Relaxed point defects in GeS (Pnma)

Each is one defect in a periodic cell, named by the atoms that it adds and removes. Nearby atoms may have rearranged, and its site needn't be the most stable one. Unless it was free, the lattice is the bulk crystal's, which may come from another functional.

Tl in place of one Ge atom (Ge23S24Tl, charge -1), relaxed in r2SCAN+rVV10:
48
Lattice="0 -3.6045 -8.8481 0 -10.8135 0 -10.5729 0 -4.424" pbc="T T T"
Ge -9.213 -9.928 -12.582
Ge -9.234 -6.293 -12.603
S -8.844 -8.1 -11.071
S -8.916 -4.606 -11.001
S -8.904 -11.586 -10.942
Ge -6.6 -11.669 -10.49
Ge -6.617 -4.503 -10.527
Ge -6.492 -8.069 -10.431
Ge -1.425 -11.692 -9.425
S -6.835 -6.281 -8.865
S -6.872 -2.701 -8.926
S -3.728 -11.731 -8.777
S -6.797 -9.868 -8.842
S -3.637 -8.126 -8.766
S -3.7 -4.538 -8.782
Ge -9.161 -9.898 -8.362
Ge -9.2 -2.699 -8.357
Ge -9.186 -6.313 -8.324
Ge -4.01 -9.926 -7.181
Ge -3.993 -6.344 -7.17
Ge -4.038 -2.735 -7.187
S -8.872 -11.711 -6.784
S -8.843 -8.092 -6.735
S -8.922 -4.496 -6.738
S -1.647 -9.92 -6.556
S -1.619 -6.314 -6.551
S -1.67 -2.708 -6.54
Ge -6.519 -11.674 -6.074
Ge -6.509 -8.099 -6.057
Ge -6.611 -4.484 -6.047
Ge -1.308 -11.711 -4.968
Ge -1.296 -8.114 -4.964
Ge -1.309 -4.507 -4.965
S -6.777 -9.9 -4.533
S -6.901 -6.284 -4.454
S -6.918 -2.673 -4.483
S -3.662 -11.751 -4.405
S -3.651 -8.119 -4.403
S -3.672 -4.533 -4.41
Tl -9.646 -9.888 -4.153
Ge -4.114 -9.942 -2.858
Ge -4.051 -6.33 -2.834
Ge -4.042 -2.742 -2.827
S -1.703 -6.308 -2.168
S -1.692 -2.719 -2.174
S -1.74 -9.915 -2.145
Ge -1.302 -4.508 -0.585
Ge -1.404 -0.921 -0.589

Tl in place of one Ge atom (Ge23S24Tl, charge +1), relaxed in r2SCAN+rVV10:
48
Lattice="0 -3.6045 -8.8481 0 -10.8135 0 -10.5729 0 -4.424" pbc="T T T"
Tl -9.684 -13.53 -12.867
Ge -9.264 -9.907 -12.667
Ge -9.275 -6.312 -12.677
S -8.989 -11.59 -11.054
S -8.907 -8.104 -11.147
S -8.993 -4.628 -11.059
Ge -6.633 -11.693 -10.542
Ge -6.534 -8.068 -10.475
Ge -6.645 -4.508 -10.544
Ge -1.276 -8.099 -9.335
S -6.929 -2.705 -8.966
S -6.866 -9.883 -8.908
S -6.896 -6.283 -8.9
S -3.632 -11.761 -8.714
S -3.61 -8.125 -8.729
S -3.574 -4.538 -8.729
Ge -9.21 -9.911 -8.387
Ge -9.255 -2.708 -8.359
Ge -9.258 -6.305 -8.337
Ge -3.964 -9.929 -7.138
Ge -3.943 -6.356 -7.131
Ge -3.975 -2.756 -7.108
S -8.884 -11.712 -6.793
S -8.959 -4.502 -6.751
S -8.915 -8.12 -6.739
S -1.624 -9.931 -6.524
S -1.611 -6.314 -6.524
S -1.645 -2.716 -6.458
Ge -6.569 -11.662 -6.123
Ge -6.609 -8.064 -6.127
Ge -6.639 -4.469 -6.112
Ge -1.314 -11.71 -4.907
Ge -1.304 -8.13 -4.938
Ge -1.276 -4.532 -4.908
S -6.991 -9.872 -4.624
S -6.958 -6.282 -4.53
S -6.971 -2.657 -4.544
S -3.687 -11.754 -4.367
S -3.679 -8.114 -4.384
S -3.632 -4.531 -4.308
Ge -4.145 -9.933 -2.846
Ge -4.045 -6.347 -2.774
Ge -4.013 -2.721 -2.753
S -1.744 -9.89 -2.187
S -1.657 -6.326 -2.078
S -1.605 -2.664 -2.086
Ge -1.392 -8.135 -0.588
Ge -1.362 -0.828 -0.641

Tl in place of one Ge atom (Ge23S24Tl, atomic moments summing to 0.7 μB), loosely relaxed in r2SCAN+rVV10:
48
Lattice="0 -3.6045 -8.8481 0 -10.8135 0 -10.5729 0 -4.424" pbc="T T T"
Ge -9.22 -9.923 -12.594
Ge -9.245 -6.291 -12.611
S -8.826 -8.098 -11.093
S -8.879 -11.589 -10.978
S -8.899 -4.604 -11.028
Ge -6.566 -11.67 -10.498
Ge -6.591 -4.508 -10.524
Ge -6.474 -8.07 -10.449
Ge -1.446 -11.687 -9.406
Ge -1.43 -4.514 -9.414
S -6.811 -9.868 -8.868
S -6.851 -6.288 -8.883
S -6.885 -2.701 -8.945
S -3.744 -11.732 -8.766
S -3.649 -8.127 -8.748
S -3.721 -4.55 -8.746
Ge -9.156 -9.913 -8.381
Ge -9.203 -2.711 -8.364
Ge -9.195 -6.314 -8.337
Ge -4.005 -9.927 -7.168
Ge -4.036 -2.73 -7.159
Ge -3.994 -6.361 -7.143
S -8.821 -11.715 -6.802
S -8.811 -8.104 -6.758
S -8.895 -4.503 -6.755
S -1.647 -9.924 -6.549
S -1.63 -6.321 -6.537
S -1.673 -2.706 -6.529
Ge -6.508 -11.658 -6.074
Ge -6.512 -8.081 -6.068
Ge -6.589 -4.47 -6.075
Ge -1.307 -11.711 -4.959
Ge -1.294 -8.123 -4.957
Ge -1.297 -4.51 -4.957
S -6.85 -9.881 -4.572
S -6.902 -6.278 -4.493
S -6.926 -2.659 -4.518
S -3.66 -11.748 -4.387
S -3.644 -8.133 -4.382
S -3.656 -4.533 -4.399
Tl -9.672 -9.891 -4.14
Ge -4.106 -9.946 -2.829
Ge -4.054 -6.331 -2.827
Ge -4.048 -2.741 -2.817
S -1.753 -9.913 -2.125
S -1.71 -6.305 -2.146
S -1.7 -2.704 -2.142
Ge -1.311 -4.502 -0.561

As in place of one S atom (AsGe24S23, charge +1), loosely relaxed in r2SCAN+rVV10:
48
Lattice="0 -3.6045 -8.8481 0 -10.8135 0 -10.5729 0 -4.424" pbc="T T T"
S -8.932 -11.689 -11.191
S -9.03 -8.062 -11.246
S -9.044 -4.484 -11.161
Ge -6.676 -7.967 -10.66
Ge -6.594 -11.627 -10.522
Ge -6.912 -4.353 -10.237
S -6.876 -9.76 -9.072
S -7.054 -6.288 -8.935
S -3.63 -11.749 -8.77
S -3.623 -8.123 -8.809
S -3.652 -4.531 -8.786
As -7.009 -2.352 -8.575
Ge -9.144 -9.974 -8.418
Ge -9.623 -2.952 -8.252
Ge -9.387 -6.451 -8.201
Ge -3.958 -9.921 -7.233
Ge -3.984 -6.345 -7.207
Ge -3.963 -2.747 -7.192
S -8.451 -11.904 -7.046
S -8.894 -8.254 -6.684
S -1.641 -9.935 -6.565
S -9.024 -4.602 -6.65
S -1.623 -2.728 -6.552
S -1.657 -6.314 -6.54
Ge -6.588 -4.464 -6.102
Ge -6.546 -8.101 -6.026
Ge -6.119 -11.656 -5.8
Ge -1.327 -11.721 -4.988
Ge -1.315 -8.132 -4.962
Ge -1.354 -4.527 -4.967
S -6.964 -6.269 -4.519
S -3.682 -11.736 -4.362
S -3.657 -8.124 -4.36
S -6.874 -2.703 -4.443
S -6.826 -9.871 -4.344
S -3.667 -4.519 -4.343
Ge -9.304 -6.318 -3.959
Ge -9.262 -2.671 -3.993
Ge -9.212 -9.883 -3.939
Ge -3.996 -6.342 -2.767
Ge -3.99 -2.726 -2.751
Ge -4.017 -9.907 -2.749
S -1.653 -9.924 -2.155
S -1.628 -2.698 -2.173
S -1.644 -6.329 -2.123
Ge -1.293 -8.138 -0.554
Ge -1.283 -4.51 -0.565
Ge -1.33 -0.882 -0.564

As in place of one S atom (AsGe48S47, charge -1), relaxed in r2SCAN+rVV10:
96
Lattice="-10.5729 0 8.8481 10.5729 0 8.8481 0 10.8135 8.8481" pbc="T T T"
S -1.601 0.9 2.253
Ge -1.294 2.696 3.853
As 3.813 0.913 4.52
Ge 1.354 0.911 4.988
Ge 1.297 4.524 4.98
Ge -3.996 0.894 6.056
S 1.546 2.743 6.608
S 1.581 6.333 6.574
S -1.634 0.9 6.682
S -1.625 4.506 6.679
Ge 3.912 2.722 7.132
Ge -1.332 2.703 8.278
Ge -1.328 6.318 8.273
S 3.659 0.913 8.727
S -6.893 0.912 8.807
S 3.66 4.535 8.787
S -3.699 2.701 8.892
S 6.894 2.69 8.883
S -3.692 6.316 8.875
Ge -9.261 0.907 9.435
Ge 1.302 0.906 9.37
Ge 1.308 4.529 9.394
Ge 1.299 8.132 9.409
Ge -4.006 0.892 10.486
Ge 6.601 0.894 10.483
Ge -4.002 4.502 10.489
Ge 6.596 4.49 10.476
Ge -3.978 8.11 10.48
S -8.947 2.716 11.014
S 1.599 2.701 10.976
S 1.59 6.32 11.011
S 1.625 9.911 11.014
S -1.628 0.899 11.096
S -1.611 4.508 11.092
S -1.611 8.114 11.089
Ge 3.961 2.709 11.602
Ge -6.622 6.32 11.623
Ge 3.953 6.32 11.625
Ge -6.564 2.736 11.66
Ge 4.012 9.904 11.658
Ge -1.314 2.701 12.69
Ge -1.315 6.312 12.683
Ge -1.294 9.917 12.701
S 3.659 0.909 13.203
S 3.662 4.496 13.206
S -6.908 4.558 13.24
S -6.911 8.139 13.205
S 3.667 8.08 13.241
S -3.678 2.723 13.274
S 6.894 2.692 13.308
S -3.682 6.31 13.303
S 6.887 6.293 13.307
S -3.679 9.912 13.306
Ge 1.288 0.906 13.832
Ge 1.296 4.492 13.825
Ge 1.299 8.103 13.827
Ge -4.13 0.891 14.813
Ge -3.979 4.498 14.899
Ge 6.588 4.492 14.905
Ge -3.986 8.106 14.9
Ge 6.591 8.101 14.902
S 1.597 2.698 15.432
S 1.579 6.29 15.42
S -1.658 0.9 15.496
S -1.613 4.499 15.508
S -1.625 8.107 15.521
S 8.958 8.112 15.51
S 1.546 9.889 15.452
Ge 3.968 2.711 16.046
Ge -6.623 6.328 16.036
Ge 3.948 6.313 16.031
Ge -6.605 9.927 16.049
Ge 3.912 9.923 15.975
Ge -1.317 2.675 17.091
Ge -1.326 6.297 17.115
Ge -1.334 9.908 17.125
Ge 9.256 9.937 17.09
S 3.664 4.514 17.63
S -6.909 8.121 17.634
S 3.66 8.102 17.628
S -3.691 6.287 17.719
S -3.7 9.899 17.74
S 6.893 9.911 17.735
Ge 1.308 8.094 18.236
Ge 1.298 4.491 18.255
Ge -4 8.093 19.334
S 1.597 9.92 19.82
S -1.611 4.501 19.939
S 1.589 6.304 19.857
S -1.611 8.105 19.937
Ge 3.958 9.928 20.447
Ge -1.318 6.305 21.53
Ge -1.316 9.908 21.537
S -3.681 9.878 22.122
Ge 1.296 8.131 22.673
S 1.597 9.925 24.279

As in place of one S atom (AsGe48S47, atomic moments summing to 0.7 μB), relaxed in r2SCAN+rVV10:
96
Lattice="-10.5729 0 8.8481 10.5729 0 8.8481 0 10.8135 8.8481" pbc="T T T"
S -1.579 0.894 2.252
Ge -1.256 2.679 3.853
As 3.759 0.907 4.476
Ge 1.326 0.908 5.018
Ge 1.313 4.525 4.96
Ge -3.971 0.891 6.06
S 1.572 2.733 6.584
S 1.609 6.324 6.559
S -1.621 0.895 6.711
S -1.601 4.495 6.69
Ge 3.953 2.707 7.113
Ge -1.313 2.699 8.297
Ge -1.291 6.308 8.278
S 3.684 0.908 8.703
S -6.867 0.91 8.788
S 3.682 4.518 8.757
S -3.675 2.701 8.908
S 6.926 2.692 8.892
S -3.653 6.309 8.89
Ge -9.221 0.909 9.414
Ge 1.321 0.903 9.364
Ge 1.33 4.519 9.379
Ge 1.331 8.125 9.396
Ge -3.975 0.889 10.498
Ge 6.621 0.892 10.485
Ge -3.972 4.501 10.505
Ge 6.622 4.488 10.49
Ge -3.946 8.104 10.487
S -8.889 2.71 10.994
S 1.629 2.697 10.962
S 1.628 6.31 10.991
S 1.682 9.913 10.989
S -1.6 0.895 11.11
S -1.586 4.501 11.109
S -1.576 8.111 11.108
Ge -6.52 2.745 11.642
Ge 3.99 2.705 11.587
Ge -6.584 6.325 11.613
Ge 3.986 6.309 11.609
Ge 4.047 9.889 11.639
Ge -1.286 2.696 12.699
Ge -1.286 6.301 12.702
Ge -1.264 9.917 12.702
S 3.691 0.909 13.191
S 3.693 4.491 13.191
S -6.892 4.554 13.22
S -6.887 8.137 13.196
S 3.679 8.077 13.216
S -3.647 2.699 13.314
S 6.951 2.69 13.316
S -3.652 6.303 13.317
S 6.922 6.297 13.321
S -3.632 9.908 13.315
Ge 1.324 0.906 13.824
Ge 1.327 4.491 13.813
Ge 1.311 8.093 13.806
Ge -3.983 0.893 14.902
Ge -3.954 4.496 14.917
Ge 6.615 4.49 14.908
Ge -3.955 8.102 14.911
Ge 6.61 8.1 14.917
S 1.635 2.701 15.419
S 1.615 6.296 15.403
S 1.569 9.891 15.424
S -1.582 0.897 15.522
S -1.587 4.501 15.523
S -1.596 8.108 15.534
S 8.976 8.107 15.524
Ge 4.002 2.715 16.034
Ge -6.592 6.319 16.018
Ge 3.982 6.317 16.019
Ge -6.572 9.921 16.034
Ge 3.95 9.931 15.957
Ge -1.279 2.694 17.118
Ge -1.287 6.3 17.127
Ge -1.308 9.903 17.143
Ge 9.291 9.913 17.121
S 3.686 4.52 17.616
S -6.886 8.112 17.616
S 3.682 8.116 17.602
S -3.653 6.288 17.744
S 6.923 9.906 17.742
S -3.671 9.894 17.756
Ge 1.331 4.496 18.25
Ge 1.332 8.101 18.229
Ge -3.974 8.093 19.353
S 1.629 6.312 19.841
S 1.635 9.923 19.81
S -1.578 4.491 19.964
S -1.589 8.104 19.96
Ge 3.994 9.925 20.442
Ge -1.29 9.907 21.55
Ge -1.286 6.304 21.552
S -3.652 9.9 22.163
Ge 1.32 8.13 22.666
S 1.635 9.923 24.27

Ag in place of one Ge atom (AgGe23S24, charge -1), relaxed in r2SCAN+rVV10:
48
Lattice="0 -3.6045 -8.8481 0 -10.8135 0 -10.5729 0 -4.424" pbc="T T T"
Ag -9.85 -13.527 -12.639
Ge -9.294 -9.921 -12.612
Ge -9.314 -6.287 -12.622
S -8.896 -8.096 -11.086
S -9.009 -11.594 -11.003
S -8.998 -4.607 -11.029
Ge -6.69 -11.678 -10.591
Ge -6.673 -4.487 -10.622
Ge -6.53 -8.071 -10.497
S -6.886 -2.7 -9.005
S -6.831 -9.875 -8.914
S -6.809 -6.274 -8.92
S -3.514 -11.756 -8.76
S -3.554 -8.133 -8.777
S -3.459 -4.523 -8.806
Ge -9.186 -9.887 -8.432
Ge -9.168 -6.3 -8.427
Ge -9.207 -2.711 -8.43
Ge -3.96 -9.95 -7.206
Ge -3.933 -6.318 -7.227
Ge -3.955 -2.763 -7.219
S -8.937 -11.726 -6.858
S -8.929 -8.078 -6.796
S -8.93 -4.501 -6.804
S -1.644 -9.915 -6.488
S -1.62 -6.315 -6.516
S -1.658 -2.714 -6.454
Ge -6.658 -11.617 -6.055
Ge -6.656 -4.476 -6.056
Ge -6.654 -8.133 -6.049
Ge -1.322 -11.709 -4.899
Ge -1.342 -8.111 -4.898
Ge -1.262 -4.531 -4.91
S -7.256 -9.893 -4.574
S -7 -6.283 -4.481
S -7.025 -2.66 -4.51
S -3.702 -8.104 -4.357
S -3.679 -11.76 -4.338
S -3.604 -4.532 -4.265
Ge -4.053 -9.937 -2.786
Ge -3.961 -6.348 -2.703
Ge -3.908 -2.722 -2.688
S -1.671 -9.899 -2.27
S -1.572 -6.338 -2.105
S -1.517 -2.691 -2.121
Ge -1.148 -0.81 -0.664
Ge -1.192 -8.19 -0.627
Ge -1.187 -4.514 -0.514

Ag in place of one Ge atom (AgGe23S24, charge +1), relaxed in r2SCAN+rVV10:
48
Lattice="0 -3.6045 -8.8481 0 -10.8135 0 -10.5729 0 -4.424" pbc="T T T"
Ge -9.298 -9.921 -12.66
Ge -9.361 -6.337 -12.639
Ag -9.845 -13.551 -12.43
S -8.889 -8.123 -11.113
S -8.975 -11.568 -11.018
S -9.022 -4.69 -10.989
Ge -6.67 -4.467 -10.659
Ge -6.655 -11.67 -10.612
Ge -6.512 -8.075 -10.558
Ge -1.246 -8.132 -9.343
S -6.846 -9.869 -8.964
S -6.803 -6.265 -8.985
S -6.919 -2.685 -9.045
S -3.528 -11.757 -8.768
S -3.618 -8.143 -8.776
S -3.531 -4.519 -8.778
Ge -9.17 -9.884 -8.453
Ge -9.123 -6.29 -8.46
Ge -9.209 -2.706 -8.423
Ge -4.041 -9.966 -7.233
Ge -4.042 -6.337 -7.242
Ge -3.98 -2.737 -7.232
S -8.883 -11.714 -6.889
S -8.881 -4.509 -6.858
S -8.869 -8.077 -6.85
S -1.742 -9.876 -6.487
S -1.74 -6.293 -6.499
S -1.691 -2.691 -6.48
Ge -6.598 -4.485 -6.071
Ge -6.669 -11.644 -5.965
Ge -6.639 -8.177 -5.968
Ge -1.341 -11.659 -4.918
Ge -1.395 -8.073 -4.909
Ge -1.322 -4.513 -4.907
S -7.348 -9.932 -4.512
S -6.967 -6.29 -4.495
S -7.029 -2.694 -4.509
S -3.66 -11.742 -4.312
S -3.715 -8.116 -4.303
S -3.63 -4.509 -4.257
Ge -4.012 -9.942 -2.727
Ge -3.996 -6.335 -2.696
Ge -3.935 -2.703 -2.687
S -1.646 -9.91 -2.241
S -1.612 -6.324 -2.102
S -1.565 -2.702 -2.096
Ge -1.188 -8.167 -0.634
Ge -1.188 -0.841 -0.633

Ag in place of one Ge atom (AgGe23S24, charge -3), relaxed in r2SCAN+rVV10:
48
Lattice="0 -3.6045 -8.8481 0 -10.8135 0 -10.5729 0 -4.424" pbc="T T T"
Ag -9.821 -13.559 -12.577
Ge -9.324 -9.882 -12.565
Ge -9.29 -6.291 -12.568
S -8.951 -11.584 -10.973
S -8.825 -8.084 -11.013
S -8.907 -4.598 -10.987
Ge -6.642 -11.672 -10.545
Ge -6.595 -4.475 -10.547
Ge -6.453 -8.089 -10.422
S -6.806 -9.894 -8.85
S -6.785 -6.266 -8.869
S -6.882 -2.672 -8.943
S -3.295 -11.8 -8.781
S -3.566 -8.138 -8.847
S -3.306 -4.463 -8.727
Ge -9.172 -6.284 -8.452
Ge -9.198 -9.889 -8.427
Ge -9.229 -2.69 -8.413
Ge -3.827 -10.002 -7.291
Ge -3.821 -6.279 -7.233
Ge -3.865 -2.7 -7.189
S -8.963 -11.712 -6.824
S -8.937 -8.068 -6.801
S -8.958 -4.482 -6.803
S -1.576 -9.915 -6.496
S -1.588 -6.353 -6.467
S -1.652 -2.724 -6.295
Ge -6.64 -11.585 -6.052
Ge -6.632 -8.128 -6.05
Ge -6.645 -4.465 -6.073
Ge -1.376 -8.108 -4.875
Ge -1.372 -11.722 -4.824
S -7.19 -9.871 -4.551
Ge -1.471 -4.532 -4.59
S -7.021 -6.281 -4.503
S -3.886 -4.587 -4.533
S -6.988 -2.647 -4.508
S -3.745 -11.67 -4.37
S -3.744 -8.185 -4.365
Ge -4.101 -2.766 -2.894
Ge -4.067 -6.336 -2.833
Ge -3.92 -9.933 -2.677
S -1.793 -2.808 -2.461
S -1.755 -6.278 -2.382
S -1.507 -9.921 -2.284
Ge -1.322 -4.51 -0.846
Ge -0.842 -8.377 -0.599
Ge -0.872 -0.684 -0.608

Ag in place of one Ge atom (AgGe23S24, charge -2, atomic moments summing to 0.6 μB), loosely relaxed in r2SCAN+rVV10:
48
Lattice="0 -3.6045 -8.8481 0 -10.8135 0 -10.5729 0 -4.424" pbc="T T T"
Ag -9.891 -13.518 -12.635
Ge -9.281 -9.92 -12.614
Ge -9.275 -6.267 -12.619
S -8.877 -8.09 -11.096
S -8.984 -11.598 -11.009
S -8.958 -4.585 -11.028
Ge -6.677 -11.664 -10.574
Ge -6.644 -4.49 -10.598
Ge -6.52 -8.076 -10.479
S -6.894 -2.686 -8.99
S -6.827 -9.873 -8.89
S -6.804 -6.28 -8.905
S -3.406 -11.782 -8.764
S -3.534 -8.139 -8.809
S -3.376 -4.491 -8.766
Ge -9.194 -9.891 -8.412
Ge -9.169 -6.298 -8.423
Ge -9.223 -2.697 -8.403
Ge -3.874 -9.969 -7.239
Ge -3.86 -6.314 -7.234
Ge -3.913 -2.738 -7.205
S -8.936 -11.716 -6.827
S -8.919 -8.081 -6.784
S -8.925 -4.493 -6.799
S -1.598 -9.921 -6.494
S -1.593 -6.322 -6.479
S -1.658 -2.726 -6.356
Ge -6.623 -11.611 -6.054
Ge -6.625 -4.474 -6.081
Ge -6.619 -8.135 -6.047
Ge -1.341 -11.713 -4.851
Ge -1.338 -8.115 -4.886
Ge -1.374 -4.543 -4.744
S -7.183 -9.889 -4.559
S -6.98 -6.278 -4.499
S -6.976 -2.668 -4.515
S -3.706 -11.719 -4.352
S -3.708 -8.139 -4.369
S -3.755 -4.56 -4.391
Ge -4 -9.931 -2.751
Ge -3.976 -6.345 -2.756
Ge -3.961 -2.747 -2.769
S -1.604 -9.904 -2.271
S -1.629 -6.308 -2.252
S -1.626 -2.749 -2.281
Ge -1.225 -4.513 -0.707
Ge -1.045 -8.277 -0.603
Ge -1.018 -0.72 -0.616

Ag in place of one Ge atom (AgGe23S24, atomic moments summing to 0.7 μB), relaxed in r2SCAN+rVV10:
48
Lattice="0 -3.6045 -8.8481 0 -10.8135 0 -10.5729 0 -4.424" pbc="T T T"
Ag -9.884 -13.547 -12.552
Ge -9.291 -9.932 -12.63
Ge -9.322 -6.298 -12.623
S -8.9 -8.109 -11.109
S -8.986 -11.596 -11.016
S -8.998 -4.638 -11.004
Ge -6.671 -11.669 -10.598
Ge -6.662 -4.489 -10.616
Ge -6.537 -8.073 -10.514
S -6.912 -2.685 -9.015
S -6.845 -9.872 -8.927
S -6.816 -6.277 -8.931
S -3.523 -11.749 -8.773
S -3.577 -8.132 -8.776
S -3.513 -4.52 -8.79
Ge -9.181 -9.887 -8.441
Ge -9.153 -6.292 -8.436
Ge -9.217 -2.704 -8.417
Ge -3.979 -9.95 -7.218
Ge -3.967 -6.328 -7.219
Ge -3.962 -2.739 -7.227
S -8.915 -11.711 -6.865
S -8.912 -8.085 -6.816
S -8.916 -4.503 -6.824
S -1.673 -9.901 -6.498
S -1.658 -6.298 -6.51
S -1.673 -2.7 -6.468
Ge -6.627 -4.483 -6.076
Ge -6.66 -11.638 -6.015
Ge -6.65 -8.16 -6.01
Ge -1.33 -11.687 -4.904
Ge -1.348 -8.096 -4.908
Ge -1.304 -4.516 -4.899
S -7.288 -9.918 -4.545
S -6.983 -6.287 -4.498
S -7.014 -2.679 -4.517
S -3.674 -11.75 -4.337
S -3.695 -8.107 -4.341
S -3.63 -4.519 -4.275
Ge -4.02 -9.934 -2.767
Ge -3.97 -6.341 -2.706
Ge -3.932 -2.712 -2.698
S -1.652 -9.906 -2.248
S -1.582 -6.331 -2.102
S -1.546 -2.685 -2.104
Ge -1.192 -8.175 -0.624
Ge -1.187 -0.824 -0.637
Ge -1.206 -4.515 -0.506

Cu in place of one Ge atom (CuGe23S24, charge -1), loosely relaxed in r2SCAN+rVV10:
48
Lattice="0 -3.6045 -8.8481 0 -10.8135 0 -10.5729 0 -4.424" pbc="T T T"
Ge -9.268 -9.935 -12.682
Ge -9.296 -6.268 -12.689
Cu -8.577 -13.504 -12.155
S -9.008 -11.626 -11.056
S -8.919 -8.093 -11.138
S -9.047 -4.557 -11.072
Ge -6.689 -11.645 -10.501
Ge -6.584 -8.077 -10.474
Ge -6.702 -4.514 -10.53
S -6.917 -9.854 -8.856
S -6.891 -6.287 -8.884
S -6.945 -2.692 -8.938
S -3.649 -11.743 -8.79
S -3.651 -8.136 -8.798
S -3.632 -4.533 -8.824
Ge -9.27 -9.89 -8.319
Ge -9.252 -6.319 -8.33
Ge -9.268 -2.694 -8.336
Ge -4.019 -9.947 -7.217
Ge -4.015 -6.332 -7.233
Ge -3.998 -2.749 -7.213
S -8.939 -11.704 -6.752
S -8.972 -8.096 -6.701
S -8.96 -4.504 -6.745
S -1.676 -9.915 -6.561
S -1.66 -6.318 -6.58
S -1.649 -2.712 -6.585
Ge -6.589 -11.698 -6.153
Ge -6.607 -8.067 -6.144
Ge -6.641 -4.473 -6.059
Ge -1.304 -11.73 -5.001
Ge -1.328 -8.109 -4.979
Ge -1.272 -4.505 -5.018
S -6.864 -9.893 -4.666
S -6.948 -6.294 -4.495
S -6.968 -2.654 -4.51
S -3.652 -11.761 -4.391
S -3.663 -8.117 -4.381
S -3.627 -4.532 -4.356
Ge -4.051 -9.951 -2.828
Ge -3.996 -6.332 -2.782
Ge -3.978 -2.735 -2.783
S -1.693 -9.916 -2.179
S -1.653 -6.328 -2.121
S -1.629 -2.701 -2.131
Ge -1.301 -8.141 -0.561
Ge -1.29 -0.876 -0.574
Ge -1.295 -4.51 -0.545

Cu in place of one Ge atom (CuGe23S24, charge +1), loosely relaxed in r2SCAN+rVV10:
48
Lattice="0 -3.6045 -8.8481 0 -10.8135 0 -10.5729 0 -4.424" pbc="T T T"
Cu -8.76 -13.527 -12.134
S -8.88 -8.122 -11.198
S -8.922 -11.606 -11.124
S -8.951 -4.635 -11.131
Ge -6.596 -11.642 -10.531
Ge -6.531 -8.086 -10.527
Ge -6.598 -4.524 -10.544
S -6.953 -2.681 -8.991
S -6.907 -9.859 -8.908
S -6.873 -6.298 -8.924
S -3.656 -11.75 -8.807
S -3.669 -8.142 -8.807
S -3.661 -4.538 -8.798
Ge -9.231 -9.897 -8.367
Ge -9.204 -6.315 -8.399
Ge -9.255 -2.7 -8.372
Ge -4.08 -9.961 -7.25
Ge -4.081 -6.358 -7.249
Ge -4.07 -2.738 -7.249
S -8.88 -11.711 -6.811
S -8.903 -8.094 -6.784
S -8.89 -4.517 -6.82
S -1.77 -6.299 -6.55
S -1.771 -9.89 -6.541
S -1.769 -2.685 -6.547
Ge -6.581 -11.703 -6.097
Ge -6.577 -8.116 -6.091
Ge -6.572 -4.488 -6.11
Ge -1.382 -11.691 -4.989
Ge -1.397 -8.087 -4.969
Ge -1.363 -4.486 -4.993
S -6.991 -9.924 -4.625
S -6.924 -2.691 -4.556
S -6.897 -6.301 -4.549
S -3.69 -11.72 -4.333
S -3.707 -8.115 -4.333
S -3.665 -4.503 -4.319
Ge -9.254 -6.32 -3.912
Ge -9.287 -2.725 -3.904
Ge -4.044 -9.924 -2.756
Ge -4.029 -6.316 -2.756
Ge -4.002 -2.707 -2.746
S -1.697 -9.917 -2.165
S -1.681 -6.324 -2.136
S -1.655 -2.69 -2.123
Ge -1.286 -8.13 -0.571
Ge -1.306 -4.516 -0.562
Ge -1.29 -0.877 -0.559

Cu in place of one Ge atom (CuGe23S24, charge -3), relaxed in r2SCAN+rVV10:
48
Lattice="0 -3.6045 -8.8481 0 -10.8135 0 -10.5729 0 -4.424" pbc="T T T"
Cu -9.616 -13.535 -12.592
Ge -9.402 -9.876 -12.621
Ge -9.377 -6.313 -12.617
S -9.058 -11.666 -11.109
S -9.04 -4.523 -11.108
S -8.907 -8.082 -11.019
Ge -6.744 -11.69 -10.615
Ge -6.719 -4.454 -10.608
Ge -6.545 -8.08 -10.474
S -6.987 -2.67 -8.988
S -6.879 -9.921 -8.923
S -6.867 -6.241 -8.921
S -3.219 -11.803 -8.786
S -3.615 -8.134 -8.849
S -3.264 -4.473 -8.729
Ge -9.26 -9.905 -8.467
Ge -9.239 -6.28 -8.472
Ge -9.318 -2.709 -8.396
Ge -3.851 -10.033 -7.325
Ge -3.866 -6.262 -7.261
Ge -3.892 -2.712 -7.248
S -8.957 -8.091 -6.854
S -9.003 -11.711 -6.821
S -8.997 -4.494 -6.805
S -1.619 -9.901 -6.491
S -1.642 -6.348 -6.454
S -1.684 -2.728 -6.318
Ge -6.665 -8.142 -6.052
Ge -6.675 -4.466 -6.088
Ge -6.69 -11.614 -6.035
Ge -1.387 -11.722 -4.853
Ge -1.412 -8.105 -4.876
S -7.316 -9.88 -4.566
Ge -1.481 -4.524 -4.603
S -7.069 -6.289 -4.535
S -3.888 -4.566 -4.47
S -7.046 -2.667 -4.504
S -3.74 -11.659 -4.319
S -3.756 -8.202 -4.309
Ge -4.033 -6.344 -2.774
Ge -4.037 -2.751 -2.828
Ge -3.864 -9.945 -2.595
S -1.742 -2.785 -2.413
S -1.422 -9.916 -2.259
S -1.739 -6.289 -2.342
Ge -1.356 -4.512 -0.83
Ge -0.626 -0.574 -0.552
Ge -0.624 -8.467 -0.539
